Relaxed point defects in Sr4Al6O12Se (I-43m)

Each is one defect in a periodic cell, named by the atoms that it adds and removes. Nearby atoms may have rearranged, and its site needn't be the most stable one. Unless it was free, the lattice is the bulk crystal's, which may come from another functional.

One O vacancy (Al24O47Se4Sr16, charge +2), loosely relaxed in r2SCAN:
91
Lattice="-9.318 -9.318 0 -9.318 0 -9.318 0 -9.318 -9.318" pbc="T T T"
Sr -16.848 -16.849 -17.138
Sr -11.054 -11.056 -16.776
O -10.526 -10.525 -14.374
Se -13.91 -13.911 -14.028
Al -9.27 -11.637 -13.932
Al -6.682 -9.663 -13.855
Al -11.637 -9.269 -13.932
Al -9.659 -6.684 -13.855
O -7.76 -10.871 -13.405
O -10.871 -7.757 -13.405
O -6.055 -8.704 -12.615
O -8.7 -6.061 -12.615
O -9.788 -12.539 -12.543
O -12.536 -9.788 -12.541
Sr -12.2 -12.202 -12.12
Sr -6.251 -6.256 -12.099
Al -9.343 -13.98 -11.664
Al -13.979 -9.344 -11.664
Al -4.662 -9.249 -11.626
Al -9.247 -4.666 -11.626
Sr -11.093 -16.798 -11.186
Sr -16.798 -11.094 -11.184
Sr -7.592 -11.157 -10.875
Sr -11.152 -7.601 -10.87
O -7.906 -13.569 -10.769
O -13.568 -7.908 -10.769
O -4.241 -7.788 -10.796
O -7.787 -4.243 -10.797
O -10.775 -14.372 -10.744
O -14.37 -10.777 -10.745
O -5.166 -10.643 -10.721
O -10.64 -5.172 -10.721
O -6.188 -6.189 -9.662
O -12.439 -12.44 -9.631
Al -6.974 -13.976 -9.359
Al -4.649 -11.636 -9.357
Al -13.975 -6.975 -9.359
Al -11.632 -4.652 -9.357
Al -11.643 -13.96 -9.297
Al -13.959 -11.644 -9.297
Al -4.683 -6.996 -9.309
Al -6.994 -4.684 -9.309
Se -9.371 -9.364 -9.123
O -6.119 -12.51 -8.946
O -12.507 -6.123 -8.948
O -3.312 -6.015 -8.929
O -6.014 -3.312 -8.93
O -7.867 -14.421 -7.929
O -4.181 -10.773 -7.908
O -14.418 -7.867 -7.928
O -5.001 -7.885 -7.85
O -10.771 -4.184 -7.908
O -10.778 -13.695 -7.803
O -13.693 -10.778 -7.805
O -7.883 -5 -7.849
Sr -11.213 -11.215 -7.475
Sr -7.483 -7.484 -7.506
Al -9.28 -14.046 -7.005
Al -4.617 -9.354 -6.983
Al -14.044 -9.281 -7.004
Al -9.352 -4.618 -6.982
Sr -2.996 -6.46 -6.573
Sr -6.461 -2.994 -6.574
Sr -6.463 -12.179 -6.465
Sr -12.175 -6.467 -6.465
O -0.25 -6.283 -6.165
O -6.281 -0.251 -6.165
O -8.905 -12.645 -6.059
O -6.068 -9.752 -6.102
O -12.643 -8.908 -6.057
O -3.179 -8.907 -6.082
O -9.749 -6.069 -6.102
O -8.908 -3.177 -6.084
O -10.807 -10.81 -5.059
O -7.852 -7.854 -5.074
Al -9.338 -11.682 -4.671
Al -11.678 -9.341 -4.67
Al -6.993 -9.327 -4.684
Al -9.325 -6.994 -4.684
Se -4.649 -4.649 -4.729
O -7.912 -10.76 -4.291
O -10.757 -7.914 -4.292
O -6.118 -8.951 -3.218
O -8.949 -6.12 -3.217
O -0.426 -3.29 -3.245
O -3.285 -0.427 -3.243
Sr -6.471 -6.472 -2.939
Sr -2.864 -2.866 -2.95
O -3.28 -3.284 -0.554
O -6.123 -6.124 -0.456
Se -9.331 -9.337 -0.098

One O vacancy (Al24O47Se4Sr16, charge +1, atomic moments summing to 0.3 μB), loosely relaxed in r2SCAN:
91
Lattice="-9.318 -9.318 0 -9.318 0 -9.318 0 -9.318 -9.318" pbc="T T T"
Sr -16.854 -16.855 -17.078
Sr -11.085 -11.087 -16.849
O -10.703 -10.704 -14.421
Se -13.911 -13.917 -13.979
Al -9.323 -11.649 -13.959
Al -11.647 -9.324 -13.96
Al -7.041 -9.309 -13.926
Al -9.306 -7.042 -13.927
O -7.887 -10.74 -13.493
O -10.738 -7.888 -13.496
O -6.11 -8.733 -12.604
O -8.731 -6.112 -12.605
O -9.768 -12.532 -12.529
O -12.53 -9.769 -12.53
Sr -12.189 -12.189 -12.093
Sr -6.271 -6.271 -12.079
Al -4.695 -9.252 -11.672
Al -9.25 -4.697 -11.672
Al -9.343 -13.975 -11.648
Al -13.973 -9.344 -11.648
Sr -11.101 -16.84 -11.147
Sr -16.835 -11.106 -11.149
Sr -7.585 -11.123 -10.994
Sr -11.125 -7.583 -10.999
O -7.907 -13.549 -10.762
O -13.549 -7.908 -10.761
O -4.267 -7.797 -10.806
O -7.795 -4.269 -10.805
O -10.786 -14.36 -10.734
O -14.356 -10.788 -10.735
O -5.148 -10.659 -10.75
O -10.657 -5.149 -10.749
O -6.088 -6.09 -9.653
O -12.509 -12.512 -9.563
Al -6.96 -13.964 -9.364
Al -4.639 -11.618 -9.369
Al -13.964 -6.962 -9.363
Al -11.616 -4.641 -9.368
Al -11.638 -14.005 -9.257
Al -14.001 -11.64 -9.257
Al -4.653 -7.008 -9.293
Al -7.006 -4.655 -9.294
Se -9.38 -9.394 -9.203
O -6.084 -12.515 -8.955
O -12.515 -6.085 -8.953
O -3.216 -6.126 -8.883
O -6.123 -3.217 -8.884
O -7.826 -14.397 -7.915
O -4.199 -10.765 -7.906
O -5.08 -7.931 -7.89
O -14.396 -7.828 -7.915
O -7.928 -5.08 -7.889
O -10.763 -4.2 -7.906
O -10.75 -13.708 -7.775
O -13.705 -10.752 -7.775
Sr -11.207 -11.209 -7.494
Sr -7.511 -7.511 -7.538
Al -9.242 -14.06 -6.97
Al -4.639 -9.346 -6.982
Al -14.058 -9.245 -6.969
Al -9.344 -4.64 -6.982
Sr -6.443 -12.186 -6.487
Sr -2.836 -6.466 -6.475
Sr -12.184 -6.444 -6.486
Sr -6.466 -2.839 -6.475
O -0.182 -6.306 -6.161
O -6.304 -0.185 -6.159
O -6.07 -9.772 -6.079
O -3.211 -8.885 -6.08
O -9.769 -6.072 -6.08
O -8.885 -3.212 -6.08
O -8.88 -12.633 -6.049
O -12.632 -8.881 -6.048
O -10.816 -10.818 -5.068
O -7.839 -7.841 -5.075
Al -9.335 -11.673 -4.666
Al -11.671 -9.337 -4.666
Al -6.992 -9.321 -4.67
Al -9.319 -6.994 -4.67
Se -4.634 -4.635 -4.73
O -7.933 -10.729 -4.259
O -10.728 -7.933 -4.26
O -6.109 -8.945 -3.206
O -8.943 -6.111 -3.207
O -0.408 -3.27 -3.232
O -3.268 -0.409 -3.232
Sr -6.466 -6.468 -2.943
Sr -2.856 -2.858 -2.945
O -6.097 -6.098 -0.485
O -3.231 -3.232 -0.525
Se -9.33 -9.331 -0.088

One Se vacancy (Al24O48Se3Sr16, charge +2), relaxed in r2SCAN:
91
Lattice="-9.318 -9.318 0 -9.318 0 -9.318 0 -9.318 -9.318" pbc="T T T"
Sr -16.557 -16.562 -16.566
Sr -11.394 -11.393 -16.572
O -10.744 -10.746 -14.335
O -7.89 -7.891 -14.331
Se -13.976 -13.978 -13.979
Al -9.294 -11.65 -13.99
Al -11.649 -9.298 -13.99
Al -6.987 -9.342 -13.988
Al -9.341 -6.989 -13.989
O -7.839 -10.798 -13.576
O -10.799 -7.84 -13.581
O -9.712 -12.578 -12.585
O -12.574 -9.716 -12.584
O -6.058 -8.925 -12.584
O -8.929 -6.065 -12.579
Sr -12.129 -12.132 -12.135
Sr -6.507 -6.507 -12.137
Al -9.296 -13.982 -11.656
Al -13.978 -9.296 -11.655
Al -4.654 -9.343 -11.655
Al -9.341 -4.656 -11.655
Sr -11.395 -16.559 -11.404
Sr -16.556 -11.397 -11.402
Sr -7.514 -11.124 -11.129
Sr -11.118 -7.513 -11.133
O -10.746 -14.324 -10.751
O -7.839 -13.572 -10.805
O -5.065 -10.801 -10.805
O -13.565 -7.838 -10.806
O -10.798 -5.064 -10.802
O -7.891 -4.314 -10.752
O -14.323 -10.744 -10.749
O -4.309 -7.895 -10.749
O -12.575 -12.576 -9.716
O -6.058 -6.06 -9.721
Al -11.649 -13.982 -9.3
Al -6.987 -13.986 -9.35
Al -4.654 -11.651 -9.347
Al -13.981 -11.65 -9.3
Se -9.316 -9.32 -9.328
Al -13.982 -6.989 -9.35
Al -4.654 -6.989 -9.301
Al -11.649 -4.654 -9.345
Al -6.987 -4.657 -9.302
O -3.152 -6.167 -8.953
O -6.167 -3.152 -8.958
O -6.056 -12.583 -8.932
O -12.582 -6.056 -8.928
O -7.891 -14.329 -7.9
O -4.315 -10.747 -7.897
O -14.325 -7.896 -7.901
O -10.745 -4.313 -7.896
O -10.796 -13.57 -7.845
O -13.573 -10.803 -7.84
O -5.069 -7.839 -7.844
O -7.838 -5.069 -7.846
Sr -11.121 -11.122 -7.522
Sr -7.517 -7.517 -7.521
Al -9.339 -13.982 -6.994
Al -13.982 -9.343 -6.994
Al -4.657 -9.296 -6.994
Al -9.294 -4.656 -6.994
Sr -6.502 -12.132 -6.515
Sr -12.13 -6.507 -6.512
Sr -2.874 -6.444 -6.447
Sr -6.439 -2.876 -6.449
O -3.153 -8.95 -6.174
O -0.368 -6.166 -6.173
O -8.944 -3.153 -6.174
O -6.168 -0.368 -6.174
O -8.919 -12.577 -6.067
O -6.062 -9.714 -6.066
O -12.577 -8.925 -6.067
O -9.711 -6.06 -6.066
O -10.797 -10.8 -5.074
O -7.835 -7.836 -5.069
Al -9.34 -11.65 -4.663
Al -11.649 -9.343 -4.663
Al -6.987 -9.295 -4.66
Al -9.295 -6.988 -4.661
Se -4.662 -4.662 -4.663
O -7.894 -10.741 -4.315
O -10.744 -7.894 -4.32
O -6.163 -8.95 -3.158
O -8.952 -6.169 -3.156
O -0.368 -3.155 -3.161
O -3.151 -0.371 -3.159
Sr -6.443 -6.444 -2.886
Sr -2.871 -2.875 -2.88
O -6.169 -6.172 -0.379
O -3.147 -3.148 -0.374

One Se vacancy (Al24O48Se3Sr16, charge +1, atomic moments summing to 0.1 μB), loosely relaxed in r2SCAN:
91
Lattice="-9.318 -9.318 0 -9.318 0 -9.318 0 -9.318 -9.318" pbc="T T T"
Sr -16.752 -16.755 -16.759
Sr -11.202 -11.202 -16.764
O -10.748 -10.751 -14.395
O -7.884 -7.885 -14.39
Se -13.976 -13.982 -13.986
Al -9.308 -11.649 -13.987
Al -11.648 -9.311 -13.988
Al -6.988 -9.327 -13.986
Al -9.327 -6.99 -13.986
O -7.87 -10.766 -13.555
O -10.767 -7.871 -13.56
O -9.737 -12.561 -12.568
O -12.56 -9.74 -12.569
O -6.075 -8.9 -12.567
O -8.902 -6.08 -12.565
Sr -12.179 -12.181 -12.185
Sr -6.456 -6.456 -12.189
Al -9.31 -13.979 -11.654
Al -13.977 -9.311 -11.654
Al -4.656 -9.328 -11.654
Al -9.327 -4.659 -11.655
Sr -11.198 -16.756 -11.207
Sr -16.754 -11.202 -11.206
Sr -7.54 -11.097 -11.102
Sr -11.098 -7.536 -11.108
O -10.752 -14.384 -10.756
O -7.871 -13.55 -10.773
O -14.383 -10.751 -10.756
O -5.087 -10.767 -10.773
O -13.547 -7.872 -10.773
O -4.25 -7.888 -10.756
O -10.766 -5.086 -10.771
O -7.884 -4.255 -10.76
O -12.561 -12.562 -9.742
O -6.072 -6.074 -9.746
Al -11.647 -13.981 -9.314
Al -6.988 -13.981 -9.335
Al -13.979 -11.649 -9.315
Al -4.658 -11.649 -9.334
Se -9.315 -9.322 -9.324
Al -13.978 -6.99 -9.334
Al -4.655 -6.989 -9.316
Al -11.648 -4.657 -9.332
Al -6.988 -4.658 -9.317
O -6.077 -12.562 -8.908
O -12.562 -6.075 -8.904
O -3.19 -6.128 -8.91
O -6.128 -3.191 -8.914
O -7.885 -14.386 -7.892
O -10.765 -13.549 -7.876
O -13.55 -10.77 -7.874
O -4.255 -10.753 -7.891
O -14.383 -7.888 -7.893
O -5.089 -7.871 -7.877
O -7.87 -5.09 -7.879
O -10.75 -4.254 -7.89
Sr -11.095 -11.096 -7.548
Sr -7.542 -7.542 -7.545
Al -9.326 -13.98 -6.995
Al -13.979 -9.329 -6.995
Al -4.658 -9.31 -6.995
Al -9.307 -4.658 -6.995
Sr -6.453 -12.182 -6.464
Sr -12.18 -6.456 -6.462
Sr -2.884 -6.435 -6.438
Sr -6.43 -2.887 -6.439
O -8.896 -12.561 -6.083
O -6.076 -9.738 -6.082
O -12.56 -8.901 -6.083
O -3.192 -8.908 -6.135
O -9.736 -6.077 -6.082
O -0.412 -6.126 -6.133
O -8.902 -3.193 -6.133
O -6.126 -0.412 -6.133
O -10.765 -10.768 -5.096
O -7.869 -7.87 -5.092
Al -9.326 -11.649 -4.664
Al -11.647 -9.329 -4.664
Al -6.988 -9.311 -4.663
Al -9.309 -6.99 -4.663
Se -4.647 -4.646 -4.675
O -7.886 -10.752 -4.258
O -10.751 -7.887 -4.26
O -6.125 -8.911 -3.198
O -8.911 -6.128 -3.197
O -0.413 -3.195 -3.201
O -3.191 -0.414 -3.198
Sr -6.441 -6.442 -2.887
Sr -2.883 -2.886 -2.89
O -6.126 -6.128 -0.418
O -3.19 -3.19 -0.416

One Se vacancy (Al24O48Se3Sr16, charge -1, atomic moments summing to 0.2 μB), loosely relaxed in r2SCAN:
91
Lattice="-9.318 -9.318 0 -9.318 0 -9.318 0 -9.318 -9.318" pbc="T T T"
Sr -16.896 -16.901 -16.894
Sr -11.066 -11.052 -16.894
O -10.752 -10.756 -14.445
O -7.882 -7.883 -14.443
Se -13.976 -13.979 -13.979
Al -9.324 -11.646 -13.978
Al -11.644 -9.329 -13.979
Al -6.992 -9.311 -13.978
Al -9.311 -6.992 -13.977
O -10.733 -7.906 -13.553
O -7.905 -10.731 -13.546
O -9.752 -12.519 -12.529
O -12.513 -9.754 -12.527
O -6.115 -8.885 -12.532
O -8.887 -6.128 -12.521
Sr -12.185 -12.185 -12.174
Sr -6.453 -6.455 -12.175
Al -9.326 -13.967 -11.651
Al -13.962 -9.326 -11.652
Al -4.669 -9.313 -11.651
Al -9.311 -4.673 -11.652
Sr -11.135 -16.823 -11.08
Sr -16.812 -11.138 -11.09
Sr -7.541 -11.1 -11.109
Sr -11.093 -7.539 -11.115
O -10.771 -14.405 -10.776
O -14.396 -10.773 -10.777
O -4.235 -7.866 -10.776
O -7.865 -4.237 -10.777
O -7.903 -13.538 -10.737
O -5.104 -10.734 -10.737
O -13.532 -7.902 -10.739
O -10.736 -5.097 -10.738
O -12.472 -12.475 -9.739
O -6.161 -6.163 -9.743
Al -11.645 -13.956 -9.331
Al -6.99 -13.991 -9.321
Al -13.953 -11.646 -9.33
Al -4.652 -11.648 -9.321
Se -9.322 -9.316 -9.307
Al -13.984 -6.99 -9.322
Al -4.682 -6.991 -9.331
Al -6.991 -4.684 -9.332
Al -11.647 -4.647 -9.319
O -6.079 -12.562 -8.896
O -12.558 -6.075 -8.894
O -3.304 -6.015 -8.915
O -6.016 -3.303 -8.919
O -7.863 -14.432 -7.874
O -10.732 -13.559 -7.898
O -4.218 -10.776 -7.871
O -13.557 -10.737 -7.894
O -14.422 -7.862 -7.873
O -5.079 -7.901 -7.896
O -7.903 -5.081 -7.898
O -10.772 -4.207 -7.872
Sr -11.111 -11.117 -7.544
Sr -7.52 -7.523 -7.54
Al -9.301 -13.977 -6.991
Al -13.976 -9.304 -6.991
Al -4.663 -9.334 -6.99
Al -9.333 -4.66 -6.99
Sr -6.442 -12.19 -6.469
Sr -2.844 -6.477 -6.512
Sr -12.193 -6.447 -6.467
Sr -6.466 -2.851 -6.514
O -8.874 -12.524 -6.116
O -6.114 -9.758 -6.112
O -12.528 -8.88 -6.108
O -3.266 -8.889 -6.055
O -9.76 -6.109 -6.109
O -8.877 -3.266 -6.054
O -6.059 -0.434 -6.059
O -0.436 -6.049 -6.049
O -10.751 -10.753 -5.089
O -7.882 -7.882 -5.084
Al -9.311 -11.649 -4.667
Al -11.647 -9.314 -4.663
Al -6.988 -9.324 -4.664
Al -9.324 -6.988 -4.663
Se -4.657 -4.662 -4.714
O -7.891 -10.745 -4.207
O -10.746 -7.891 -4.207
O -6.057 -8.884 -3.255
O -8.88 -6.061 -3.253
O -0.434 -3.263 -3.259
O -3.254 -0.44 -3.25
Sr -6.446 -6.453 -2.905
Sr -2.864 -2.874 -2.9
O -6.092 -6.095 -0.468
O -3.223 -3.22 -0.461

One Sr vacancy (Al24O48Se4Sr15, charge -2), relaxed in r2SCAN:
91
Lattice="-9.318 -9.318 0 -9.318 0 -9.318 0 -9.318 -9.318" pbc="T T T"
Sr -11.127 -11.13 -16.873
O -10.753 -10.756 -14.422
O -7.837 -7.842 -14.2
Se -13.96 -13.965 -13.959
Al -9.319 -11.654 -13.981
Al -11.65 -9.322 -13.982
Al -6.977 -9.309 -13.978
Al -9.304 -6.981 -13.977
O -7.889 -10.759 -13.561
O -10.756 -7.891 -13.561
O -12.548 -9.77 -12.55
O -9.767 -12.55 -12.549
O -6.111 -8.952 -12.484
O -8.949 -6.114 -12.483
Sr -6.511 -6.514 -12.274
Sr -12.193 -12.195 -12.194
Al -9.32 -13.983 -11.653
Al -13.98 -9.323 -11.653
Al -4.648 -9.313 -11.638
Al -9.31 -4.651 -11.637
Sr -11.123 -16.875 -11.128
Sr -16.874 -11.129 -11.128
Sr -7.465 -11.123 -11.121
Sr -11.119 -7.468 -11.12
O -10.753 -14.422 -10.754
O -7.887 -13.565 -10.76
O -14.419 -10.76 -10.758
O -5.025 -10.761 -10.76
O -13.559 -7.894 -10.755
O -10.761 -5.025 -10.764
O -4.222 -7.884 -10.742
O -7.883 -4.226 -10.738
O -12.545 -12.549 -9.768
O -6.126 -6.129 -9.773
Se -9.349 -9.357 -9.354
Al -11.651 -13.982 -9.32
Al -6.977 -13.978 -9.308
Al -13.979 -11.653 -9.322
Al -4.65 -11.637 -9.312
Al -13.974 -6.98 -9.307
Al -4.679 -6.989 -9.322
Al -11.635 -4.652 -9.313
Al -6.985 -4.682 -9.32
O -6.113 -12.484 -8.952
O -12.48 -6.116 -8.952
O -3.263 -6.073 -8.875
O -6.069 -3.267 -8.873
O -10.757 -13.561 -7.889
O -13.561 -10.756 -7.893
O -4.225 -10.743 -7.882
O -5.122 -7.898 -7.898
O -7.894 -5.127 -7.896
O -10.738 -4.227 -7.885
O -7.84 -14.202 -7.842
O -14.197 -7.837 -7.837
Sr -7.558 -7.561 -7.56
Sr -11.121 -11.12 -7.47
Al -9.306 -13.978 -6.979
Al -13.975 -9.306 -6.98
Al -4.678 -9.322 -6.988
Al -9.319 -4.682 -6.989
Sr -6.511 -12.271 -6.516
Sr -12.27 -6.517 -6.513
Sr -2.843 -6.423 -6.425
Sr -6.421 -2.846 -6.423
O -8.947 -12.485 -6.114
O -6.126 -9.771 -6.128
O -12.48 -8.953 -6.114
O -3.262 -8.874 -6.073
O -9.771 -6.129 -6.128
O -8.871 -3.267 -6.072
O -0.516 -5.962 -5.96
O -5.956 -0.519 -5.96
O -7.894 -7.895 -5.125
O -10.759 -10.763 -5.029
Al -9.309 -11.637 -4.652
Al -11.634 -9.314 -4.652
Al -6.986 -9.32 -4.681
Al -9.32 -6.989 -4.682
Se -4.612 -4.617 -4.617
O -7.883 -10.737 -4.225
O -10.738 -7.886 -4.226
O -6.07 -8.873 -3.264
O -8.875 -6.075 -3.264
O -0.374 -3.221 -3.221
O -3.219 -0.38 -3.222
Sr -6.424 -6.424 -2.845
Sr -2.782 -2.787 -2.786
O -5.956 -5.959 -0.519
O -3.221 -3.223 -0.378
Se -0.287 -0.283 -0.295

One Al vacancy (Al23O48Se4Sr16, charge -3), loosely relaxed in r2SCAN:
91
Lattice="-9.318 -9.318 0 -9.318 0 -9.318 0 -9.318 -9.318" pbc="T T T"
Sr -16.685 -16.639 -17.122
Sr -10.985 -11.115 -16.975
O -10.689 -10.637 -14.601
O -7.933 -7.869 -14.425
Se -13.941 -14.091 -14.019
Al -9.361 -11.631 -14.044
Al -11.647 -9.318 -13.978
Al -7.061 -9.318 -13.976
Al -9.36 -7.006 -13.91
O -7.936 -10.764 -13.526
O -10.687 -8.002 -13.354
O -10.026 -12.665 -12.818
O -12.607 -9.939 -12.661
O -6.084 -8.848 -12.596
O -8.878 -6.101 -12.47
Sr -12.302 -12.306 -12.17
Sr -6.45 -6.463 -12.244
Al -9.351 -13.947 -11.822
Al -13.935 -9.387 -11.665
Al -4.656 -9.257 -11.69
Al -9.315 -4.639 -11.618
O -7.79 -13.498 -11.322
Sr -11.095 -16.765 -11.226
Sr -16.852 -11.047 -11.117
Sr -10.985 -7.52 -10.981
O -4.912 -10.746 -10.865
O -10.726 -14.338 -10.775
Sr -7.364 -11.316 -10.835
O -14.419 -10.827 -10.762
O -4.256 -7.822 -10.788
O -10.754 -5.049 -10.731
O -7.889 -4.176 -10.726
O -13.267 -8.163 -10.629
O -6.09 -6.067 -9.802
O -12.544 -12.567 -9.707
Al -11.593 -13.978 -9.317
Al -13.982 -11.677 -9.299
Al -4.627 -11.472 -9.287
Al -13.944 -7.166 -9.349
Al -4.665 -6.96 -9.338
Al -11.702 -4.66 -9.318
Al -6.99 -4.66 -9.319
Se -9.361 -9.35 -9.202
O -12.569 -6.119 -8.959
O -3.227 -6.07 -8.929
O -6.188 -11.969 -8.837
O -6.09 -3.253 -8.837
O -3.95 -10.475 -8.007
O -10.727 -13.616 -7.859
O -5.102 -7.811 -7.875
O -7.888 -5.142 -7.911
O -10.752 -4.269 -7.907
O -13.573 -10.815 -7.849
O -14.23 -7.891 -7.77
Sr -7.535 -7.59 -7.52
Sr -11.093 -11.188 -7.412
O -7.788 -14.458 -7.313
Al -4.617 -9.25 -6.972
Al -9.314 -4.68 -7.019
Al -13.975 -9.381 -6.946
Al -9.35 -14.01 -6.815
Sr -6.62 -12.459 -6.662
Sr -12.195 -6.574 -6.536
Sr -2.983 -6.329 -6.465
Sr -6.452 -2.856 -6.395
O -9.722 -6.129 -6.154
O -8.88 -3.217 -6.166
O -9.066 -12.432 -6.086
O -6.041 -9.77 -6.104
O -12.498 -9.016 -6.119
O -3.289 -8.695 -5.976
O -6.082 -0.471 -6.037
O -0.71 -5.969 -5.815
O -7.895 -7.939 -5.13
O -10.797 -10.778 -4.965
Al -11.647 -9.319 -4.659
Al -6.917 -9.319 -4.659
Al -9.321 -7.032 -4.721
Al -9.321 -11.605 -4.598
Se -4.621 -4.547 -4.613
O -10.799 -7.858 -4.355
O -7.893 -10.7 -4.19
O -6.042 -8.868 -3.213
O -9.066 -6.207 -3.232
O -0.403 -3.189 -3.163
O -3.18 -0.303 -3.2
Sr -2.879 -2.746 -2.78
Sr -6.613 -6.173 -2.663
O -6.186 -6.665 -0.481
O -3.254 -3.204 -0.358
Se -9.359 -9.282 -0.115

One Al vacancy (Al23O48Se4Sr16, charge -2, atomic moments summing to 0.8 μB), loosely relaxed in r2SCAN:
91
Lattice="-9.318 -9.318 0 -9.318 0 -9.318 0 -9.318 -9.318" pbc="T T T"
Sr -16.737 -16.712 -17.044
Sr -11.044 -11.112 -16.915
O -10.714 -10.683 -14.532
O -7.915 -7.877 -14.439
Se -13.926 -14.046 -14.004
Al -9.341 -11.634 -14.019
Al -11.648 -9.319 -13.978
Al -7.034 -9.317 -13.977
Al -9.339 -7.002 -13.936
O -7.92 -10.754 -13.517
O -10.712 -7.956 -13.426
O -9.929 -12.636 -12.723
O -12.582 -9.871 -12.614
O -6.077 -8.836 -12.589
O -8.884 -6.103 -12.493
Sr -12.255 -12.255 -12.182
Sr -6.447 -6.442 -12.214
Al -9.314 -13.975 -11.775
Al -13.955 -9.36 -11.66
Al -4.652 -9.255 -11.683
Al -9.326 -4.654 -11.62
O -7.722 -13.515 -11.28
Sr -11.087 -16.792 -11.202
Sr -16.846 -11.085 -11.105
Sr -11.038 -7.526 -11.039
Sr -7.419 -11.243 -10.925
O -4.958 -10.741 -10.858
O -14.413 -10.802 -10.76
O -4.241 -7.829 -10.773
O -10.682 -14.37 -10.743
O -13.363 -8.067 -10.655
O -10.762 -5.075 -10.727
O -7.889 -4.206 -10.735
O -6.088 -6.076 -9.773
O -12.535 -12.57 -9.733
Se -9.373 -18.611 -9.38
Al -11.589 -13.977 -9.318
Al -13.971 -11.676 -9.312
Al -4.665 -11.523 -9.318
Al -13.981 -7.117 -9.319
Al -4.652 -6.96 -9.324
Al -11.706 -4.661 -9.317
Al -6.989 -4.659 -9.318
Se -9.368 -9.34 -9.248
O -6.258 -12.02 -8.859
O -12.611 -6.088 -8.923
O -3.215 -6.068 -8.903
O -6.09 -3.241 -8.862
O -4.051 -10.573 -7.979
O -10.685 -13.583 -7.89
O -13.559 -10.808 -7.864
O -5.096 -7.833 -7.875
O -7.889 -5.115 -7.9
O -10.761 -4.244 -7.91
O -14.277 -7.895 -7.777
Sr -7.531 -7.555 -7.534
O -7.724 -14.437 -7.36
Sr -11.085 -11.159 -7.435
Al -13.97 -9.382 -6.952
Al -4.638 -9.277 -6.976
Al -9.325 -4.665 -7.016
Al -9.315 -13.978 -6.861
Sr -6.558 -12.379 -6.578
Sr -12.215 -6.54 -6.496
Sr -2.936 -6.381 -6.453
Sr -6.446 -2.876 -6.421
O -9.019 -12.438 -6.081
O -6.06 -9.78 -6.098
O -12.502 -8.993 -6.117
O -9.738 -6.115 -6.149
O -8.881 -3.217 -6.142
O -3.265 -8.766 -6.024
O -6.075 -0.484 -6.045
O -0.611 -6 -5.913
O -7.902 -7.931 -5.142
O -10.792 -10.774 -4.985
Al -11.647 -9.318 -4.66
Al -6.942 -9.318 -4.659
Al -9.326 -7.024 -4.721
Al -9.325 -11.611 -4.596
Se -4.611 -4.595 -4.642
O -10.794 -7.86 -4.334
O -7.9 -10.705 -4.178
O -6.059 -8.856 -3.22
O -9.02 -6.199 -3.236
O -0.418 -3.203 -3.168
O -3.185 -0.325 -3.203
Sr -2.89 -2.774 -2.815
Sr -6.558 -6.258 -2.732
O -6.253 -6.622 -0.462
O -3.296 -3.236 -0.393

One interstitial O atom (Al24O49Se4Sr16, charge -2), relaxed in r2SCAN:
93
Lattice="-9.318 -9.318 0 -9.318 0 -9.318 0 -9.318 -9.318" pbc="T T T"
Sr -16.863 -16.854 -16.86
Sr -11.19 -11.045 -16.767
O -7.967 -7.925 -14.412
O -10.94 -10.822 -14.289
Se -13.993 -14.094 -13.967
O -13.948 -9.318 -14.002
Al -11.921 -9.32 -13.987
Al -7.016 -9.321 -13.978
Al -9.421 -7.025 -14.01
Al -9.419 -11.615 -13.949
O -10.942 -7.818 -13.67
O -7.964 -10.718 -13.544
O -8.976 -6.135 -12.563
O -9.75 -12.548 -12.516
O -6.095 -8.896 -12.545
Sr -12.199 -12.1 -12.205
O -12.215 -9.662 -12.219
Sr -6.514 -6.449 -12.125
Al -13.969 -9.321 -11.912
Al -9.32 -4.664 -11.676
Al -9.32 -13.981 -11.635
Al -4.662 -9.32 -11.623
Sr -16.759 -11.05 -11.196
Sr -11.19 -7.595 -11.196
Sr -11.1 -16.852 -11.097
Sr -7.543 -11.108 -11.094
O -14.287 -10.818 -10.934
O -13.666 -7.82 -10.937
O -10.79 -4.984 -10.789
O -7.847 -4.343 -10.793
O -10.734 -14.448 -10.736
O -7.914 -13.511 -10.725
O -5.095 -10.717 -10.674
O -4.229 -7.923 -10.673
O -12.509 -12.542 -9.751
O -6.075 -6.133 -9.662
Al -13.945 -11.617 -9.416
Al -14.011 -7.023 -9.419
Al -11.633 -13.98 -9.322
Al -7.003 -13.98 -9.319
Se -9.314 -9.264 -9.323
Al -11.677 -4.66 -9.319
Al -6.964 -4.663 -9.319
Se -9.297 -0.059 -9.333
Al -4.69 -11.614 -9.219
Al -4.629 -7.025 -9.217
O -12.57 -6.125 -8.97
O -6.072 -3.195 -8.975
O -6.125 -12.546 -8.889
O -3.194 -6.095 -8.888
O -13.547 -10.72 -7.959
O -14.416 -7.925 -7.967
O -7.901 -14.448 -7.904
O -10.723 -13.514 -7.915
O -7.849 -4.983 -7.848
O -10.791 -4.339 -7.848
O -4.349 -10.823 -7.697
O -4.97 -7.819 -7.696
Sr -11.096 -11.112 -7.543
Sr -7.442 -7.594 -7.448
Al -9.316 -13.979 -7.006
Al -13.979 -9.319 -7.015
Al -9.32 -4.658 -6.962
Al -4.651 -9.32 -6.716
Sr -12.123 -6.447 -6.515
Sr -6.509 -2.875 -6.512
Sr -6.433 -12.101 -6.439
O -6.417 -9.661 -6.419
O -2.882 -8.977 -6.438
Sr -2.884 -6.543 -6.436
O -8.888 -12.542 -6.131
O -12.549 -8.892 -6.092
O -9.668 -6.122 -6.067
O -0.432 -6.094 -6.126
O -8.969 -3.188 -6.077
O -6.094 -0.426 -6.092
O -10.679 -10.718 -5.094
O -7.706 -7.821 -4.974
Al -9.224 -11.617 -4.694
Al -11.625 -9.319 -4.661
Al -6.732 -9.321 -4.668
Se -4.667 -4.543 -4.663
Al -9.222 -7.022 -4.628
O -7.707 -10.819 -4.349
O -10.676 -7.922 -4.226
O -0.348 -3.198 -3.252
O -8.882 -6.099 -3.191
O -3.229 -0.423 -3.227
O -6.402 -8.984 -2.919
Sr -6.429 -6.541 -2.891
Sr -2.805 -2.87 -2.806
O -6.127 -6.096 -0.44
O -3.247 -3.191 -0.35
